Relaxed structures: P63/mmc Ru(0001) on Pm-3m MgAu(110)

12 cells of Ru(0001) on 5 of MgAu(110), with [1-210] along [1-1-2]; the film is strained by +0.4% and −1.6% in the plane and +0.4% along its normal. The learned potential PET-MAD placed the film on the substrate, for up to three pairs of terminations. DFT then relaxed up to 6 Å on each side of the interface, with the rest of the substrate held and the rest of the film rigid, and the same atoms of each slab alone.

The interface (Au25Mg25Ru72), relaxed in r2SCAN+rVV10:
122
Lattice="-6.5066 4.6009 0 -3.2533 -9.2018 0 0 0 35.84" pbc="T T F"
Mg -6.507 -4.601 6.81
Mg -3.254 -4.601 6.81
Mg -6.507 0 6.81
Mg -3.254 0 6.81
Mg -0.001 0 6.81
Au -4.88 -6.904 6.973
Au -8.133 -2.303 6.973
Au -4.88 -2.303 6.973
Au -1.626 -2.303 6.973
Au -4.88 2.298 6.973
Mg -3.255 -6.901 9.169
Au -8.136 -4.602 9.166
Au -4.883 -4.602 9.166
Au -1.63 -4.602 9.166
Mg -6.508 -2.3 9.169
Mg -3.255 -2.3 9.169
Au -4.883 -0.001 9.166
Au -1.63 -0.001 9.166
Mg -6.508 2.301 9.169
Mg -3.255 2.301 9.169
Au -4.88 -6.901 11.461
Mg -6.507 -4.601 11.461
Mg -3.253 -4.601 11.461
Au -8.133 -2.3 11.461
Au -4.88 -2.3 11.461
Au -1.627 -2.3 11.461
Mg -6.507 0 11.461
Mg -3.253 0 11.461
Mg 0 0 11.461
Au -4.88 2.3 11.461
Mg -6.469 -6.922 13.735
Au -1.618 -4.552 13.748
Mg -6.528 -2.29 13.747
Mg -3.251 -6.907 13.753
Au -8.127 -4.606 13.789
Au -4.878 -4.609 13.789
Mg -3.291 -2.31 13.79
Au -1.617 -0.056 13.755
Au -4.876 -0.006 13.796
Mg -6.458 2.304 13.801
Au -4.829 -6.704 16.032
Au -8.185 -2.504 16.018
Mg -3.199 -0.102 16.05
Mg -6.49 -4.59 16.095
Mg -3.141 -4.551 16.073
Au -1.629 -2.296 16.075
Au -5.064 -2.215 16.1
Mg -0.084 -0.049 16.099
Mg -6.557 0.097 16.066
Au -4.648 2.237 16.079
Ru -4.331 -7.502 18.519
Ru -6.52 -5.989 18.494
Ru -4.137 -4.82 18.522
Ru -8.631 -4.397 18.497
Ru -1.629 -3.663 18.489
Ru -6.267 -3.228 18.498
Ru -3.766 -2.121 18.489
Ru -8.437 -1.686 18.529
Ru -1.402 -0.951 18.493
Ru -5.937 -0.608 18.538
Ru -3.579 0.623 18.547
Ru -5.753 2.108 18.513
Ru -3.459 -6.214 20.574
Ru -5.644 -4.674 20.565
Ru -3.182 -3.534 20.559
Ru -7.794 -3.135 20.573
Ru -5.334 -2.006 20.579
Ru -2.912 -0.84 20.567
Ru -7.515 -0.46 20.573
Ru -0.459 0.299 20.568
Ru -5.098 0.695 20.578
Ru -2.626 1.838 20.581
Ru -7.268 2.225 20.577
Ru -4.818 3.367 20.556
Ru -4.354 -7.487 22.698
Ru -6.529 -5.95 22.693
Ru -4.09 -4.798 22.694
Ru -8.691 -4.415 22.693
Ru -1.647 -3.652 22.694
Ru -6.256 -3.261 22.695
Ru -3.812 -2.117 22.696
Ru -8.425 -1.728 22.698
Ru -1.376 -0.961 22.694
Ru -5.98 -0.584 22.699
Ru -3.545 0.571 22.697
Ru -5.716 2.107 22.695
Ru -3.459 -6.215 24.868
Ru -5.628 -4.681 24.868
Ru -3.188 -3.531 24.868
Ru -7.796 -3.148 24.868
Ru -5.357 -1.998 24.868
Ru -2.917 -0.847 24.868
Ru -7.525 -0.464 24.868
Ru -0.477 0.303 24.868
Ru -5.085 0.686 24.868
Ru -2.646 1.836 24.868
Ru -7.254 2.22 24.868
Ru -4.814 3.37 24.868
Ru -4.358 -7.485 27.024
Ru -6.527 -5.952 27.024
Ru -4.087 -4.802 27.024
Ru -8.696 -4.418 27.024
Ru -1.647 -3.651 27.024
Ru -6.256 -3.268 27.024
Ru -3.816 -2.118 27.024
Ru -8.425 -1.734 27.024
Ru -1.376 -0.967 27.024
Ru -5.985 -0.584 27.024
Ru -3.545 0.566 27.024
Ru -5.714 2.1 27.024
Ru -3.461 -6.218 29.084
Ru -5.629 -4.685 29.084
Ru -3.189 -3.535 29.084
Ru -7.798 -3.151 29.084
Ru -5.358 -2.001 29.084
Ru -2.918 -0.851 29.084
Ru -7.527 -0.467 29.084
Ru -0.478 0.299 29.084
Ru -5.087 0.683 29.084
Ru -2.647 1.833 29.084
Ru -7.256 2.217 29.084
Ru -4.816 3.367 29.084

The strained slab of P63/mmc Ru(0001) alone (Ru72), relaxed in r2SCAN+rVV10:
72
Lattice="-6.5066 4.6009 0 -3.2533 -9.2018 0 0 0 24" pbc="T T F"
Ru -4.35 -7.479 6.707
Ru -6.519 -5.945 6.707
Ru -4.079 -4.795 6.707
Ru -8.688 -4.411 6.707
Ru -1.639 -3.644 6.707
Ru -6.248 -3.261 6.707
Ru -3.808 -2.111 6.707
Ru -8.417 -1.727 6.707
Ru -1.368 -0.961 6.707
Ru -5.977 -0.577 6.707
Ru -3.537 0.573 6.707
Ru -5.706 2.107 6.707
Ru -3.448 -6.212 8.761
Ru -5.617 -4.679 8.761
Ru -3.177 -3.528 8.761
Ru -7.786 -3.145 8.761
Ru -5.346 -1.995 8.761
Ru -2.906 -0.844 8.761
Ru -7.515 -0.461 8.761
Ru -0.466 0.306 8.761
Ru -5.075 0.689 8.761
Ru -2.635 1.839 8.761
Ru -7.244 2.223 8.761
Ru -4.804 3.373 8.761
Ru -4.351 -7.478 10.894
Ru -6.52 -5.944 10.894
Ru -4.08 -4.794 10.894
Ru -8.689 -4.411 10.894
Ru -1.64 -3.644 10.894
Ru -6.249 -3.261 10.894
Ru -3.809 -2.11 10.894
Ru -8.418 -1.727 10.894
Ru -1.369 -0.96 10.894
Ru -5.978 -0.577 10.894
Ru -3.538 0.574 10.894
Ru -5.707 2.107 10.894
Ru -3.445 -6.214 13.061
Ru -5.614 -4.681 13.061
Ru -3.174 -3.531 13.061
Ru -7.783 -3.147 13.061
Ru -5.343 -1.997 13.061
Ru -2.903 -0.847 13.061
Ru -7.512 -0.463 13.061
Ru -0.463 0.304 13.061
Ru -5.072 0.687 13.061
Ru -2.632 1.837 13.061
Ru -7.241 2.221 13.061
Ru -4.801 3.371 13.061
Ru -4.345 -7.485 15.218
Ru -6.513 -5.951 15.218
Ru -4.074 -4.801 15.218
Ru -8.682 -4.417 15.218
Ru -1.633 -3.651 15.218
Ru -6.242 -3.267 15.218
Ru -3.802 -2.117 15.218
Ru -8.411 -1.734 15.218
Ru -1.362 -0.967 15.218
Ru -5.971 -0.583 15.218
Ru -3.531 0.567 15.218
Ru -5.7 2.101 15.218
Ru -3.447 -6.218 17.277
Ru -5.616 -4.684 17.277
Ru -3.176 -3.534 17.277
Ru -7.784 -3.15 17.277
Ru -5.345 -2 17.277
Ru -2.905 -0.85 17.277
Ru -7.513 -0.467 17.277
Ru -0.465 0.3 17.277
Ru -5.073 0.684 17.277
Ru -2.633 1.834 17.277
Ru -7.242 2.217 17.277
Ru -4.802 3.367 17.277
